Relaxed structures from a DFT study of tBuOH adsorbed on bare cubic TaN(100), distorted

They can include metastable forms and reference structures, such as a clean host or a free molecule. Learned potentials proposed many of the starting structures, and made any amorphous part.

A slab (C4H10N48OTa48), relaxed in r2SCAN+rVV10 with the first 32 atoms held:
111
Lattice="12.4087 0 0 0 12.4087 0 0 0 26" pbc="T T F"
N 0 0 5
N 3.102 0 5
N 6.204 0 5
N 9.306 0 5
Ta 1.551 1.551 5
Ta 4.653 1.551 5
Ta 7.755 1.551 5
Ta 10.858 1.551 5
N 0 3.102 5
N 3.102 3.102 5
N 6.204 3.102 5
N 9.306 3.102 5
Ta 1.551 4.653 5
Ta 4.653 4.653 5
Ta 7.755 4.653 5
Ta 10.858 4.653 5
N 0 6.204 5
N 3.102 6.204 5
N 6.204 6.204 5
N 9.306 6.204 5
Ta 1.551 7.755 5
Ta 4.653 7.755 5
Ta 7.755 7.755 5
Ta 10.858 7.755 5
N 0 9.306 5
N 3.102 9.306 5
N 6.204 9.306 5
N 9.306 9.306 5
Ta 1.551 10.858 5
Ta 4.653 10.858 5
Ta 7.755 10.858 5
Ta 10.858 10.858 5
N 4.601 1.366 7.097
N 10.842 1.381 7.145
N 1.604 1.742 7.099
N 7.77 1.712 7.144
Ta 9.444 3.106 7.113
N 1.593 4.463 7.092
N 7.754 4.481 7.147
N 4.624 4.847 7.079
N 10.849 4.825 7.145
Ta 9.159 6.195 7.114
N 4.6 7.569 7.105
N 10.839 7.585 7.145
N 1.603 7.939 7.107
N 7.776 7.929 7.133
Ta 9.452 9.318 7.113
N 1.594 10.669 7.101
N 7.759 10.68 7.144
N 4.606 11.045 7.103
N 10.863 11.03 7.146
Ta 9.168 12.394 7.115
Ta 0.151 0.003 7.192
Ta 2.884 -0.001 7.163
Ta 3.325 3.115 7.176
Ta 6.051 3.105 7.206
Ta 12.319 3.102 7.227
Ta 0.146 6.207 7.194
Ta 2.891 6.199 7.161
Ta 6.282 6.197 7.242
Ta 3.32 9.31 7.161
Ta 6.055 9.302 7.19
Ta 12.324 9.304 7.232
Ta 6.291 12.402 7.229
Ta 7.633 1.42 9.243
Ta 4.783 1.454 9.216
Ta 1.424 1.63 9.218
Ta 10.985 1.668 9.241
Ta 10.979 4.536 9.243
Ta 1.419 4.587 9.21
Ta 7.633 7.641 9.235
Ta 4.785 7.657 9.231
Ta 1.427 7.839 9.224
Ta 10.982 7.875 9.242
Ta 10.983 10.745 9.244
Ta 1.432 10.782 9.221
Ta 4.777 10.936 9.225
Ta 7.63 10.966 9.243
N 9.32 3.099 9.343
Ta 4.736 4.705 9.288
Ta 7.619 4.779 9.256
N 3.055 6.218 9.349
N 9.295 6.201 9.348
N 9.317 9.31 9.349
N 3.12 3.089 9.355
N 3.137 9.304 9.354
N 3.068 12.407 9.366
N 9.302 12.403 9.35
N 12.377 0.001 9.548
N 6.263 3.084 9.523
N 12.37 6.21 9.547
N 6.234 9.303 9.541
N 0.024 3.105 9.921
N 0.022 9.311 9.923
N 6.19 12.4 9.941
N 6.226 6.232 9.98
O 4.659 4.769 11.505
H 4.023 2.129 11.711
H 5.408 5.366 11.696
H 2.216 3.766 11.895
H 5.651 2.461 12.362
C 4.581 2.574 12.543
C 4.201 4.038 12.694
C 2.696 4.221 12.765
H 2.436 5.281 12.801
H 4.313 2.02 13.445
H 2.296 3.73 13.655
H 5.983 4.554 13.807
C 4.899 4.67 13.887
H 4.658 5.733 13.954
H 4.574 4.187 14.809

A slab (C4H10N48OTa48), relaxed in r2SCAN+rVV10 with the first 32 atoms held:
111
Lattice="12.4087 0 0 0 12.4087 0 0 0 26" pbc="T T F"
N 0 0 5
N 3.102 0 5
N 6.204 0 5
N 9.306 0 5
Ta 1.551 1.551 5
Ta 4.653 1.551 5
Ta 7.755 1.551 5
Ta 10.858 1.551 5
N 0 3.102 5
N 3.102 3.102 5
N 6.204 3.102 5
N 9.306 3.102 5
Ta 1.551 4.653 5
Ta 4.653 4.653 5
Ta 7.755 4.653 5
Ta 10.858 4.653 5
N 0 6.204 5
N 3.102 6.204 5
N 6.204 6.204 5
N 9.306 6.204 5
Ta 1.551 7.755 5
Ta 4.653 7.755 5
Ta 7.755 7.755 5
Ta 10.858 7.755 5
N 0 9.306 5
N 3.102 9.306 5
N 6.204 9.306 5
N 9.306 9.306 5
Ta 1.551 10.858 5
Ta 4.653 10.858 5
Ta 7.755 10.858 5
Ta 10.858 10.858 5
Ta 9.17 0.016 7.115
N 4.611 1.361 7.102
N 10.866 1.377 7.148
N 1.592 1.739 7.1
N 7.754 1.725 7.145
Ta 9.45 3.086 7.112
N 1.605 4.47 7.105
N 7.777 4.478 7.132
N 4.598 4.837 7.103
N 10.838 4.82 7.145
Ta 9.16 6.213 7.114
N 4.626 7.562 7.08
N 10.851 7.584 7.143
N 1.591 7.946 7.089
N 7.755 7.928 7.143
Ta 9.448 9.303 7.114
N 1.607 10.668 7.1
N 7.772 10.696 7.146
N 4.602 11.041 7.104
N 10.841 11.03 7.143
Ta 2.886 0.003 7.161
Ta 6.292 0.003 7.234
Ta 3.318 3.095 7.161
Ta 6.055 3.105 7.192
Ta 12.323 3.103 7.233
Ta 0.148 6.203 7.197
Ta 2.893 6.211 7.167
Ta 6.284 6.21 7.237
Ta 3.327 9.295 7.174
Ta 6.051 9.304 7.2
Ta 12.321 9.309 7.224
Ta 0.152 12.404 7.192
Ta 7.633 1.442 9.243
Ta 4.772 1.48 9.223
Ta 1.436 1.624 9.221
Ta 10.986 1.663 9.245
Ta 10.984 4.533 9.242
Ta 1.426 4.563 9.223
Ta 4.796 4.749 9.227
Ta 7.638 4.768 9.234
Ta 1.422 7.834 9.212
Ta 10.982 7.877 9.243
Ta 10.985 10.742 9.241
Ta 1.424 10.778 9.221
Ta 4.782 10.953 9.224
Ta 7.633 10.983 9.242
N 9.318 3.098 9.349
N 9.297 6.209 9.346
Ta 7.618 7.632 9.253
Ta 4.731 7.686 9.287
N 3.124 9.321 9.348
N 9.32 9.31 9.342
N 3.068 -0.001 9.366
N 9.303 0.004 9.351
N 3.14 3.107 9.36
N 3.058 6.189 9.352
N 12.378 -0.001 9.548
N 6.239 3.105 9.544
N 12.371 6.199 9.541
N 6.255 9.32 9.52
N 6.185 0.01 9.925
N 0.025 3.096 9.922
N 0.018 9.311 9.932
N 6.24 6.176 9.992
O 4.719 7.701 11.546
H 5.503 7.114 11.619
H 1.972 7.365 11.604
H 3.364 5.429 12.011
H 2.544 9.019 11.994
C 2.469 7.994 12.357
C 3.833 7.426 12.686
C 3.77 5.921 12.899
H 4.761 5.511 13.109
H 1.831 7.977 13.242
H 3.121 5.69 13.746
H 4.5 9.213 13.694
C 4.447 8.14 13.881
H 5.457 7.771 14.068
H 3.848 7.966 14.776

A slab (C4H10N48OTa48), relaxed in r2SCAN+rVV10 with the first 32 atoms held:
111
Lattice="12.4087 0 0 0 12.4087 0 0 0 26" pbc="T T F"
N 0 0 5
N 3.102 0 5
N 6.204 0 5
N 9.306 0 5
Ta 1.551 1.551 5
Ta 4.653 1.551 5
Ta 7.755 1.551 5
Ta 10.858 1.551 5
N 0 3.102 5
N 3.102 3.102 5
N 6.204 3.102 5
N 9.306 3.102 5
Ta 1.551 4.653 5
Ta 4.653 4.653 5
Ta 7.755 4.653 5
Ta 10.858 4.653 5
N 0 6.204 5
N 3.102 6.204 5
N 6.204 6.204 5
N 9.306 6.204 5
Ta 1.551 7.755 5
Ta 4.653 7.755 5
Ta 7.755 7.755 5
Ta 10.858 7.755 5
N 0 9.306 5
N 3.102 9.306 5
N 6.204 9.306 5
N 9.306 9.306 5
Ta 1.551 10.858 5
Ta 4.653 10.858 5
Ta 7.755 10.858 5
Ta 10.858 10.858 5
N 4.603 1.364 7.094
N 10.84 1.384 7.144
N 1.601 1.743 7.097
N 7.771 1.711 7.143
Ta 9.443 3.111 7.114
N 1.593 4.465 7.096
N 4.619 4.846 7.084
N 10.852 4.827 7.148
Ta 9.161 6.192 7.114
N 4.597 7.569 7.101
N 10.839 7.587 7.143
N 1.601 7.943 7.107
N 7.778 7.926 7.133
Ta 9.452 9.32 7.114
N 1.595 10.671 7.102
N 7.758 10.679 7.144
N 4.607 11.044 7.103
N 10.864 11.032 7.146
Ta 9.168 12.393 7.114
Ta 0.151 0.004 7.193
Ta 2.884 0.001 7.162
Ta 3.324 3.112 7.17
Ta 6.052 3.105 7.212
Ta 12.319 3.105 7.23
N 7.751 4.482 7.15
Ta 0.147 6.208 7.193
Ta 2.888 6.201 7.162
Ta 6.277 6.197 7.24
Ta 3.32 9.31 7.162
Ta 6.056 9.3 7.19
Ta 12.324 9.306 7.231
Ta 6.292 12.402 7.229
Ta 7.631 1.418 9.243
Ta 4.774 1.458 9.213
Ta 1.424 1.627 9.217
Ta 10.983 1.668 9.241
Ta 10.981 4.538 9.244
Ta 1.423 4.583 9.217
Ta 7.633 7.644 9.235
Ta 4.782 7.659 9.229
Ta 1.426 7.839 9.224
Ta 10.982 7.875 9.241
Ta 10.982 10.745 9.244
Ta 1.43 10.782 9.222
Ta 4.776 10.936 9.225
Ta 7.629 10.966 9.242
N 3.121 3.091 9.344
N 9.319 3.102 9.345
Ta 4.753 4.694 9.291
Ta 7.623 4.785 9.254
N 3.06 6.215 9.347
N 9.297 6.205 9.349
N 9.316 9.31 9.35
N 3.135 9.305 9.353
N 3.065 12.407 9.367
N 9.302 12.404 9.35
N 12.375 0.002 9.548
N 6.267 3.081 9.527
N 12.373 6.21 9.546
N 6.232 9.304 9.542
N 0.026 3.105 9.917
N 0.021 9.311 9.922
N 6.187 12.401 9.938
N 6.219 6.247 9.987
O 4.651 4.765 11.533
H 5.268 5.523 11.615
H 4.874 2.018 11.74
H 3.212 2.641 11.97
H 6.812 3.391 12.295
C 4.202 2.562 12.417
C 4.77 3.929 12.738
C 6.242 3.842 13.11
H 4.134 1.97 13.332
H 6.652 4.833 13.32
H 2.904 4.688 13.506
C 3.948 4.62 13.814
H 6.366 3.228 14.004
H 4.324 5.629 13.995
H 4.002 4.061 14.75

A slab (C4H10N48OTa48), relaxed in r2SCAN+rVV10 with the first 32 atoms held:
111
Lattice="12.4087 0 0 0 12.4087 0 0 0 26" pbc="T T F"
N 0 0 5
N 3.102 0 5
N 6.204 0 5
N 9.306 0 5
Ta 1.551 1.551 5
Ta 4.653 1.551 5
Ta 7.755 1.551 5
Ta 10.858 1.551 5
N 0 3.102 5
N 3.102 3.102 5
N 6.204 3.102 5
N 9.306 3.102 5
Ta 1.551 4.653 5
Ta 4.653 4.653 5
Ta 7.755 4.653 5
Ta 10.858 4.653 5
N 0 6.204 5
N 3.102 6.204 5
N 6.204 6.204 5
N 9.306 6.204 5
Ta 1.551 7.755 5
Ta 4.653 7.755 5
Ta 7.755 7.755 5
Ta 10.858 7.755 5
N 0 9.306 5
N 3.102 9.306 5
N 6.204 9.306 5
N 9.306 9.306 5
Ta 1.551 10.858 5
Ta 4.653 10.858 5
Ta 7.755 10.858 5
Ta 10.858 10.858 5
N 4.602 1.365 7.096
N 10.842 1.38 7.146
N 1.604 1.742 7.099
N 7.77 1.711 7.143
Ta 9.445 3.106 7.113
N 1.593 4.464 7.093
N 7.754 4.481 7.147
N 4.624 4.847 7.079
N 10.849 4.825 7.145
Ta 9.159 6.195 7.114
N 4.6 7.569 7.105
N 10.839 7.586 7.144
N 1.603 7.939 7.107
N 7.777 7.929 7.133
Ta 9.452 9.319 7.113
N 1.595 10.669 7.101
N 7.758 10.68 7.144
N 4.606 11.045 7.103
N 10.865 11.03 7.146
Ta 9.169 12.393 7.115
Ta 0.152 0.003 7.192
Ta 2.884 -0.001 7.163
Ta 3.325 3.115 7.175
Ta 6.052 3.105 7.207
Ta 12.319 3.102 7.227
Ta 0.146 6.207 7.193
Ta 2.891 6.199 7.161
Ta 6.282 6.197 7.241
Ta 3.32 9.31 7.161
Ta 6.055 9.302 7.19
Ta 12.325 9.304 7.232
Ta 6.292 12.402 7.229
Ta 7.635 1.419 9.243
Ta 4.783 1.456 9.216
Ta 1.424 1.63 9.218
Ta 10.986 1.668 9.241
Ta 10.979 4.536 9.243
Ta 1.419 4.586 9.211
Ta 7.633 7.641 9.235
Ta 4.786 7.655 9.232
Ta 1.427 7.839 9.224
Ta 10.983 7.875 9.242
Ta 10.984 10.745 9.244
Ta 1.433 10.781 9.222
Ta 4.777 10.936 9.225
Ta 7.631 10.965 9.243
N 9.321 3.098 9.342
Ta 4.737 4.704 9.288
Ta 7.62 4.78 9.256
N 3.055 6.217 9.349
N 9.296 6.201 9.347
N 9.317 9.31 9.349
N 3.068 -0.001 9.366
N 3.12 3.089 9.355
N 3.137 9.304 9.354
N 9.303 12.403 9.351
N 12.378 0.001 9.548
N 6.265 3.085 9.521
N 12.371 6.209 9.546
N 6.233 9.303 9.542
N 0.024 3.105 9.923
N 0.023 9.311 9.922
N 6.191 12.399 9.94
N 6.227 6.231 9.982
O 4.663 4.763 11.508
H 4.047 2.107 11.683
H 5.415 5.359 11.69
H 2.244 3.745 11.944
H 5.697 2.44 12.278
C 4.635 2.543 12.501
C 4.251 4 12.693
C 2.747 4.171 12.817
H 2.483 5.226 12.897
H 4.404 1.969 13.401
H 2.379 3.646 13.7
H 6.066 4.505 13.756
C 4.985 4.609 13.877
H 4.738 5.668 13.978
H 4.696 4.102 14.797

A slab (C4H10N48OTa48), relaxed in rev-vdW-DF2 with the first 32 atoms held:
111
Lattice="12.4534 0 0 0 12.4534 0 0 0 26.0936" pbc="T T F"
N 0 0 5.018
N 3.113 0 5.018
N 6.226 0 5.018
N 9.339 0 5.018
Ta 1.557 1.557 5.018
Ta 4.67 1.557 5.018
Ta 7.783 1.557 5.018
Ta 10.897 1.557 5.018
N 0 3.113 5.018
N 3.113 3.113 5.018
N 6.226 3.113 5.018
N 9.339 3.113 5.018
Ta 1.557 4.67 5.018
Ta 4.67 4.67 5.018
Ta 7.783 4.67 5.018
Ta 10.897 4.67 5.018
N 0 6.226 5.018
N 3.113 6.226 5.018
N 6.226 6.226 5.018
N 9.339 6.226 5.018
Ta 1.557 7.783 5.018
Ta 4.67 7.783 5.018
Ta 7.783 7.783 5.018
Ta 10.897 7.783 5.018
N 0 9.339 5.018
N 3.113 9.339 5.018
N 6.226 9.339 5.018
N 9.339 9.339 5.018
Ta 1.557 10.897 5.018
Ta 4.67 10.897 5.018
Ta 7.783 10.897 5.018
Ta 10.897 10.897 5.018
N 4.634 1.379 7.139
N 1.589 1.741 7.147
N 1.579 4.485 7.139
N 4.661 4.856 7.113
N 4.639 7.603 7.145
N 1.581 10.712 7.147
N 4.639 11.076 7.147
Ta 0.131 0.001 7.232
N 10.882 1.39 7.166
N 7.792 1.718 7.168
Ta 3.307 3.128 7.199
Ta 6.085 3.119 7.242
Ta 9.473 3.115 7.16
N 7.781 4.505 7.164
N 10.887 4.835 7.166
Ta 0.129 6.227 7.234
Ta 2.934 6.218 7.181
Ta 9.196 6.223 7.162
N 10.883 7.614 7.164
N 1.59 7.957 7.153
N 7.797 7.954 7.154
Ta 3.303 9.341 7.179
Ta 6.095 9.337 7.234
Ta 9.48 9.341 7.163
N 7.789 10.726 7.166
N 10.896 11.06 7.166
Ta 9.201 12.445 7.158
Ta 2.923 12.452 7.181
Ta 12.352 3.111 7.256
Ta 6.32 6.225 7.269
Ta 12.357 9.334 7.26
Ta 6.322 12.448 7.253
Ta 7.685 1.45 9.278
Ta 4.771 1.491 9.253
Ta 1.459 1.58 9.264
Ta 10.994 1.641 9.274
Ta 10.989 4.588 9.275
Ta 1.451 4.659 9.253
Ta 4.723 4.684 9.316
Ta 7.687 4.769 9.284
Ta 4.77 7.749 9.27
Ta 7.693 7.701 9.272
Ta 1.461 7.811 9.269
Ta 10.989 7.868 9.274
Ta 10.992 10.817 9.277
Ta 1.469 10.878 9.264
Ta 4.764 10.933 9.268
Ta 7.683 10.978 9.28
N 3.129 3.096 9.415
N 9.34 3.11 9.402
N 3.068 6.24 9.414
N 9.344 6.226 9.416
N 3.145 9.341 9.412
N 9.338 9.345 9.414
N 9.345 12.449 9.413
N 3.078 12.452 9.435
N 12.423 0.001 9.618
N 6.274 3.096 9.562
N 12.418 6.231 9.619
N 6.253 9.339 9.607
N 0.035 3.117 9.794
N 6.221 6.246 9.835
N 0.034 9.345 9.79
N 6.202 12.443 9.846
O 4.729 4.815 11.548
H 5.467 5.444 11.72
H 3.998 2.21 11.817
H 2.243 3.956 12.056
H 5.655 2.473 12.454
C 4.586 2.644 12.644
C 4.281 4.131 12.78
C 2.787 4.392 12.91
H 2.582 5.472 12.946
H 4.3 2.111 13.563
H 2.397 3.924 13.826
H 6.143 4.585 13.805
C 5.063 4.752 13.932
H 4.871 5.834 13.997
H 4.758 4.295 14.884

A slab (C4H10N48OTa48), relaxed in vdW-DF2 with the first 32 atoms held:
111
Lattice="12.7711 0 0 0 12.7711 0 0 0 26.7592" pbc="T T F"
N 0 0 5.146
N 3.193 0 5.146
N 6.385 0 5.146
N 9.578 0 5.146
Ta 1.596 1.596 5.146
Ta 4.789 1.596 5.146
Ta 7.981 1.596 5.146
Ta 11.175 1.596 5.146
N 0 3.193 5.146
N 3.193 3.193 5.146
N 6.385 3.193 5.146
N 9.578 3.193 5.146
Ta 1.596 4.789 5.146
Ta 4.789 4.789 5.146
Ta 7.981 4.789 5.146
Ta 11.175 4.789 5.146
N 0 6.385 5.146
N 3.193 6.385 5.146
N 6.385 6.385 5.146
N 9.578 6.385 5.146
Ta 1.596 7.981 5.146
Ta 4.789 7.981 5.146
Ta 7.981 7.981 5.146
Ta 11.175 7.981 5.146
N 0 9.578 5.146
N 3.193 9.578 5.146
N 6.385 9.578 5.146
N 9.578 9.578 5.146
Ta 1.596 11.175 5.146
Ta 4.789 11.175 5.146
Ta 7.981 11.175 5.146
Ta 11.175 11.175 5.146
N 4.728 1.403 7.321
N 1.663 1.81 7.319
Ta 9.656 3.307 7.328
N 1.646 4.625 7.321
N 4.749 4.974 7.306
Ta 9.491 6.267 7.328
N 4.722 7.778 7.325
N 8.043 8.099 7.341
N 1.658 8.186 7.329
Ta 9.654 9.72 7.331
N 1.648 11.008 7.329
N 4.738 11.345 7.327
Ta 9.514 12.631 7.335
Ta 0.189 0.033 7.405
Ta 2.953 0.017 7.377
N 11.126 1.488 7.355
N 8.035 1.684 7.355
Ta 3.44 3.197 7.394
Ta 6.203 3.174 7.427
N 7.902 4.622 7.395
N 11.248 4.958 7.385
Ta 0.176 6.419 7.406
Ta 2.952 6.401 7.378
N 11.116 7.889 7.353
Ta 6.201 9.546 7.403
Ta 3.432 9.57 7.378
N 7.886 11.014 7.378
N 11.283 11.335 7.381
Ta 12.716 3.211 7.502
Ta 6.427 6.359 7.51
Ta 12.726 9.593 7.512
Ta 6.436 12.748 7.509
Ta 4.951 1.432 9.537
Ta 7.849 1.428 9.541
Ta 1.441 1.729 9.54
Ta 11.319 1.754 9.541
Ta 1.427 4.701 9.54
Ta 4.949 7.832 9.549
Ta 7.845 7.828 9.525
Ta 1.447 8.114 9.55
Ta 11.319 8.149 9.544
N 3.188 3.202 9.589
N 9.612 3.186 9.596
Ta 11.306 4.651 9.571
Ta 4.888 4.838 9.61
Ta 7.817 4.931 9.584
N 3.17 6.395 9.577
N 9.534 6.374 9.599
N 3.202 9.586 9.586
N 9.609 9.586 9.602
Ta 11.318 11.05 9.572
Ta 1.454 11.079 9.55
Ta 4.936 11.257 9.55
Ta 7.845 11.3 9.57
N 3.185 12.768 9.592
N 9.562 12.762 9.605
N 12.742 0.022 9.793
N 6.446 3.147 9.791
N 12.723 6.411 9.789
N 6.42 9.556 9.789
N 0.014 3.206 10.298
N 6.415 6.423 10.344
N 0.017 9.595 10.295
N 6.377 12.748 10.303
O 4.774 4.971 11.927
H 5.488 5.639 12.046
H 3.34 2.699 12.28
H 5.876 2.554 12.601
H 2.448 4.1 12.894
C 3.286 3.426 13.091
C 4.596 4.206 13.223
C 5.806 3.279 13.413
H 6.737 3.852 13.442
H 3.087 2.891 14.023
H 3.669 5.945 14.147
C 4.507 5.27 14.33
H 5.711 2.734 14.356
H 5.427 5.858 14.382
H 4.361 4.787 15.298
